Relaxed structures from a DFT study of the reaction O2 → O* + O* (dissociative adsorption) on bare Ru(0001)

They can include metastable forms and reference structures, such as a clean host or a free molecule. Learned potentials proposed many of the starting structures, and made any amorphous part.

A slab (O2Ru64), relaxed in r2SCAN+rVV10 with the first 32 atoms held:
66
Lattice="10.788 0 0 -5.394 9.3427 0 0 0 22.5" pbc="T T F"
Ru 0 1.557 6
Ru 2.697 1.557 6
Ru 5.394 1.557 6
Ru 8.091 1.557 6
Ru -1.348 3.893 6
Ru 1.349 3.893 6
Ru 4.046 3.893 6
Ru 6.743 3.893 6
Ru -2.697 6.229 6
Ru 0 6.229 6
Ru 2.697 6.229 6
Ru 5.394 6.229 6
Ru -4.045 8.564 6
Ru -1.348 8.564 6
Ru 1.349 8.564 6
Ru 4.046 8.564 6
Ru 1.349 0.779 8.126
Ru 4.045 0.779 8.126
Ru 6.743 0.779 8.126
Ru 9.44 0.779 8.126
Ru 0 3.114 8.126
Ru 2.697 3.114 8.126
Ru 5.394 3.114 8.126
Ru 8.091 3.114 8.126
Ru -1.348 5.45 8.126
Ru 1.349 5.45 8.126
Ru 4.046 5.45 8.126
Ru 6.743 5.45 8.126
Ru -2.697 7.786 8.126
Ru 0 7.786 8.126
Ru 2.697 7.786 8.126
Ru 5.394 7.786 8.126
Ru 5.392 1.56 10.248
Ru -0.001 6.233 10.229
Ru 1.341 8.565 10.25
Ru -0.002 1.55 10.255
Ru 2.693 1.555 10.251
Ru 8.09 1.557 10.251
Ru -1.359 3.897 10.261
Ru 1.354 3.897 10.26
Ru 4.043 3.893 10.252
Ru 6.741 3.894 10.253
Ru -2.7 6.222 10.253
Ru 2.695 6.221 10.254
Ru 5.391 6.225 10.257
Ru -4.054 8.565 10.257
Ru -1.345 8.566 10.25
Ru 4.05 8.565 10.257
Ru 1.351 0.775 12.301
Ru 4.036 0.794 12.296
Ru 6.744 0.794 12.296
Ru 9.43 0.774 12.301
Ru -0.002 3.069 12.291
Ru 2.702 3.106 12.302
Ru 5.392 3.119 12.305
Ru 8.076 3.104 12.303
Ru 4.031 5.446 12.302
Ru 6.751 5.446 12.302
Ru -2.732 7.808 12.295
Ru 2.728 7.808 12.294
Ru 5.391 7.769 12.306
Ru -1.342 5.42 12.352
Ru 1.336 5.419 12.358
Ru -0.003 7.815 12.356
O -0.006 5.656 13.945
O -0.014 7.105 14.17

A slab (O2Ru64), relaxed in r2SCAN+rVV10 with the first 32 atoms held:
66
Lattice="10.788 0 0 -5.394 9.3427 0 0 0 22.5" pbc="T T F"
Ru 0 1.557 6
Ru 2.697 1.557 6
Ru 5.394 1.557 6
Ru 8.091 1.557 6
Ru -1.348 3.893 6
Ru 1.349 3.893 6
Ru 4.046 3.893 6
Ru 6.743 3.893 6
Ru -2.697 6.229 6
Ru 0 6.229 6
Ru 2.697 6.229 6
Ru 5.394 6.229 6
Ru -4.045 8.564 6
Ru -1.348 8.564 6
Ru 1.349 8.564 6
Ru 4.046 8.564 6
Ru 1.349 0.779 8.126
Ru 4.045 0.779 8.126
Ru 6.743 0.779 8.126
Ru 9.44 0.779 8.126
Ru 0 3.114 8.126
Ru 2.697 3.114 8.126
Ru 5.394 3.114 8.126
Ru 8.091 3.114 8.126
Ru -1.348 5.45 8.126
Ru 1.349 5.45 8.126
Ru 4.046 5.45 8.126
Ru 6.743 5.45 8.126
Ru -2.697 7.786 8.126
Ru 0 7.786 8.126
Ru 2.697 7.786 8.126
Ru 5.394 7.786 8.126
Ru 1.347 3.876 10.235
Ru -0.002 6.226 10.244
Ru 2.695 6.225 10.243
Ru -1.359 8.566 10.25
Ru 1.347 8.562 10.246
Ru -0.008 1.558 10.257
Ru 2.7 1.558 10.255
Ru 5.39 1.553 10.257
Ru 8.091 1.553 10.258
Ru -1.347 3.895 10.254
Ru 4.041 3.895 10.254
Ru 6.74 3.894 10.25
Ru -2.696 6.231 10.262
Ru 5.389 6.231 10.261
Ru -4.048 8.561 10.255
Ru 4.052 8.566 10.251
Ru 1.347 0.78 12.301
Ru 4.036 0.791 12.303
Ru 6.739 0.825 12.3
Ru 9.443 0.791 12.304
Ru -0.007 3.094 12.297
Ru 2.699 3.094 12.296
Ru 5.395 3.121 12.303
Ru 8.086 3.121 12.302
Ru -1.382 5.445 12.302
Ru 4.073 5.445 12.302
Ru 6.738 5.446 12.306
Ru 1.347 5.456 12.344
Ru -2.703 7.791 12.299
Ru 0.039 7.799 12.348
Ru 2.65 7.798 12.35
Ru 5.395 7.79 12.299
O 1.344 7.503 13.99
O 1.333 6.052 14.201

A slab (O2Ru64), relaxed in r2SCAN+rVV10 with the first 32 atoms held:
66
Lattice="10.788 0 0 -5.394 9.3427 0 0 0 22.5" pbc="T T F"
Ru 0 1.557 6
Ru 2.697 1.557 6
Ru 5.394 1.557 6
Ru 8.091 1.557 6
Ru -1.348 3.893 6
Ru 1.349 3.893 6
Ru 4.046 3.893 6
Ru 6.743 3.893 6
Ru -2.697 6.229 6
Ru 0 6.229 6
Ru 2.697 6.229 6
Ru 5.394 6.229 6
Ru -4.045 8.564 6
Ru -1.348 8.564 6
Ru 1.349 8.564 6
Ru 4.046 8.564 6
Ru 1.349 0.779 8.126
Ru 4.045 0.779 8.126
Ru 6.743 0.779 8.126
Ru 9.44 0.779 8.126
Ru 0 3.114 8.126
Ru 2.697 3.114 8.126
Ru 5.394 3.114 8.126
Ru 8.091 3.114 8.126
Ru -1.348 5.45 8.126
Ru 1.349 5.45 8.126
Ru 4.046 5.45 8.126
Ru 6.743 5.45 8.126
Ru -2.697 7.786 8.126
Ru 0 7.786 8.126
Ru 2.697 7.786 8.126
Ru 5.394 7.786 8.126
Ru -0.001 1.551 10.237
Ru 5.391 1.554 10.249
Ru 1.349 3.89 10.247
Ru 6.744 3.898 10.249
Ru -2.702 6.239 10.241
Ru 2.7 6.23 10.248
Ru -1.36 8.563 10.241
Ru 4.05 8.569 10.237
Ru 2.695 1.56 10.258
Ru 8.101 1.552 10.258
Ru -1.345 3.898 10.256
Ru 4.035 3.899 10.256
Ru -0.004 6.231 10.257
Ru 5.391 6.229 10.258
Ru -4.047 8.565 10.255
Ru 1.345 8.559 10.256
Ru 1.336 0.791 12.296
Ru 4.057 0.765 12.296
Ru 6.736 0.824 12.298
Ru 9.439 0.778 12.295
Ru 2.73 3.106 12.305
Ru 5.391 3.116 12.296
Ru 8.048 3.097 12.298
Ru 4.069 5.425 12.305
Ru 6.76 5.447 12.297
Ru -2.679 7.776 12.293
Ru 5.377 7.791 12.296
Ru 0.019 3.15 12.355
Ru -1.379 5.404 12.386
Ru 0.023 7.834 12.387
Ru 2.676 7.752 12.355
Ru 1.338 5.456 12.489
O -0.088 4.618 13.706
O 1.351 7.11 13.706

A slab (O2Ru64), relaxed in r2SCAN+rVV10 with the first 32 atoms held:
66
Lattice="10.788 0 0 -5.394 9.3427 0 0 0 22.5" pbc="T T F"
Ru 0 1.557 6
Ru 2.697 1.557 6
Ru 5.394 1.557 6
Ru 8.091 1.557 6
Ru -1.348 3.893 6
Ru 1.348 3.893 6
Ru 4.045 3.893 6
Ru 6.743 3.893 6
Ru -2.697 6.228 6
Ru 0 6.228 6
Ru 2.697 6.228 6
Ru 5.394 6.228 6
Ru -4.045 8.564 6
Ru -1.348 8.564 6
Ru 1.348 8.564 6
Ru 4.045 8.564 6
Ru 1.348 0.779 8.126
Ru 4.045 0.779 8.126
Ru 6.743 0.779 8.126
Ru 9.44 0.779 8.126
Ru 0 3.114 8.126
Ru 2.697 3.114 8.126
Ru 5.394 3.114 8.126
Ru 8.091 3.114 8.126
Ru -1.348 5.45 8.126
Ru 1.348 5.45 8.126
Ru 4.045 5.45 8.126
Ru 6.743 5.45 8.126
Ru -2.697 7.786 8.126
Ru 0 7.786 8.126
Ru 2.697 7.786 8.126
Ru 5.394 7.786 8.126
Ru 6.741 3.894 10.249
Ru 2.697 6.229 10.228
Ru 5.388 6.223 10.25
Ru -0.007 1.562 10.258
Ru 2.691 1.552 10.257
Ru 5.388 1.559 10.251
Ru 8.088 1.558 10.253
Ru -1.351 3.895 10.253
Ru 1.34 3.898 10.253
Ru 4.048 3.901 10.251
Ru -2.701 6.233 10.251
Ru -0.004 6.221 10.261
Ru -4.044 8.572 10.256
Ru -1.357 8.569 10.254
Ru 1.353 8.571 10.261
Ru 4.037 8.569 10.252
Ru 1.332 0.788 12.306
Ru 4.038 0.788 12.301
Ru 6.735 0.796 12.303
Ru 9.424 0.774 12.302
Ru -0.003 3.129 12.302
Ru 2.696 3.078 12.293
Ru 5.401 3.103 12.296
Ru 8.09 3.114 12.305
Ru -1.366 5.449 12.303
Ru 6.754 5.45 12.296
Ru -2.709 7.787 12.301
Ru -0.043 7.81 12.291
Ru 5.424 7.805 12.293
Ru 4.065 5.439 12.363
Ru 1.321 5.475 12.354
Ru 2.663 7.794 12.354
O 2.19 6.52 13.944
O 3.445 5.787 14.171

A slab (O2Ru64), relaxed in r2SCAN+rVV10 with the first 32 atoms held:
66
Lattice="10.788 0 0 -5.394 9.3427 0 0 0 22.5" pbc="T T F"
Ru 0 1.557 6
Ru 2.697 1.557 6
Ru 5.394 1.557 6
Ru 8.091 1.557 6
Ru -1.348 3.893 6
Ru 1.349 3.893 6
Ru 4.046 3.893 6
Ru 6.743 3.893 6
Ru -2.697 6.229 6
Ru 0 6.229 6
Ru 2.697 6.229 6
Ru 5.394 6.229 6
Ru -4.045 8.564 6
Ru -1.348 8.564 6
Ru 1.349 8.564 6
Ru 4.046 8.564 6
Ru 1.349 0.779 8.126
Ru 4.045 0.779 8.126
Ru 6.743 0.779 8.126
Ru 9.44 0.779 8.126
Ru 0 3.114 8.126
Ru 2.697 3.114 8.126
Ru 5.394 3.114 8.126
Ru 8.091 3.114 8.126
Ru -1.348 5.45 8.126
Ru 1.349 5.45 8.126
Ru 4.046 5.45 8.126
Ru 6.743 5.45 8.126
Ru -2.697 7.786 8.126
Ru 0 7.786 8.126
Ru 2.697 7.786 8.126
Ru 5.394 7.786 8.126
Ru 8.092 1.563 10.25
Ru 4.043 3.894 10.245
Ru 0.005 6.238 10.227
Ru -1.34 8.568 10.229
Ru 4.048 8.567 10.249
Ru -0.014 1.552 10.254
Ru 2.704 1.554 10.265
Ru 5.381 1.558 10.263
Ru -1.356 3.892 10.263
Ru 1.347 3.904 10.264
Ru 6.741 3.895 10.251
Ru -2.698 6.231 10.282
Ru 2.689 6.22 10.263
Ru 5.392 6.23 10.25
Ru -4.052 8.563 10.263
Ru 1.331 8.556 10.272
Ru 1.301 0.806 12.293
Ru 6.772 0.781 12.294
Ru 9.419 0.77 12.301
Ru -0.004 3.064 12.292
Ru 2.696 3.12 12.303
Ru 5.373 3.097 12.301
Ru 8.082 3.129 12.306
Ru 4.016 5.448 12.302
Ru 6.769 5.469 12.311
Ru 2.711 7.818 12.294
Ru 5.401 7.774 12.306
Ru 4.043 0.867 12.37
Ru -1.422 5.375 12.368
Ru 1.422 5.407 12.371
Ru -2.801 7.766 12.369
Ru 0.036 7.81 12.408
O -0.005 6.12 13.521
O -1.451 8.622 13.524

A slab (O2Ru64), relaxed in r2SCAN+rVV10 with the first 32 atoms held:
66
Lattice="10.788 0 0 -5.394 9.3427 0 0 0 22.5" pbc="T T F"
Ru 0 1.557 6
Ru 2.697 1.557 6
Ru 5.394 1.557 6
Ru 8.091 1.557 6
Ru -1.348 3.893 6
Ru 1.348 3.893 6
Ru 4.045 3.893 6
Ru 6.743 3.893 6
Ru -2.697 6.228 6
Ru 0 6.228 6
Ru 2.697 6.228 6
Ru 5.394 6.228 6
Ru -4.045 8.564 6
Ru -1.348 8.564 6
Ru 1.348 8.564 6
Ru 4.045 8.564 6
Ru 1.348 0.779 8.126
Ru 4.045 0.779 8.126
Ru 6.743 0.779 8.126
Ru 9.44 0.779 8.126
Ru 0 3.114 8.126
Ru 2.697 3.114 8.126
Ru 5.394 3.114 8.126
Ru 8.091 3.114 8.126
Ru -1.348 5.45 8.126
Ru 1.348 5.45 8.126
Ru 4.045 5.45 8.126
Ru 6.743 5.45 8.126
Ru -2.697 7.786 8.126
Ru 0 7.786 8.126
Ru 2.697 7.786 8.126
Ru 5.394 7.786 8.126
Ru 5.391 1.559 10.245
Ru -1.347 3.884 10.229
Ru 1.342 3.883 10.226
Ru -4.046 8.56 10.249
Ru -1.35 8.566 10.25
Ru -0.002 1.577 10.272
Ru 2.7 1.568 10.263
Ru 8.084 1.568 10.263
Ru 4.035 3.888 10.263
Ru 6.748 3.888 10.265
Ru -2.699 6.235 10.263
Ru -0.003 6.228 10.282
Ru 2.694 6.235 10.263
Ru 5.391 6.243 10.254
Ru 1.346 8.564 10.251
Ru 4.041 8.56 10.25
Ru 1.328 0.751 12.294
Ru 4.032 0.806 12.302
Ru 6.747 0.805 12.302
Ru 9.452 0.752 12.294
Ru 5.391 3.111 12.303
Ru 4.087 5.479 12.292
Ru 6.696 5.479 12.293
Ru -2.684 7.785 12.305
Ru -0.003 7.754 12.311
Ru 2.681 7.784 12.306
Ru 5.392 7.807 12.301
Ru -0.002 3.071 12.408
Ru 2.768 3.073 12.37
Ru 8.012 3.072 12.37
Ru -1.384 5.551 12.369
Ru 1.377 5.551 12.369
O -1.449 3.952 13.522
O 1.44 3.953 13.523
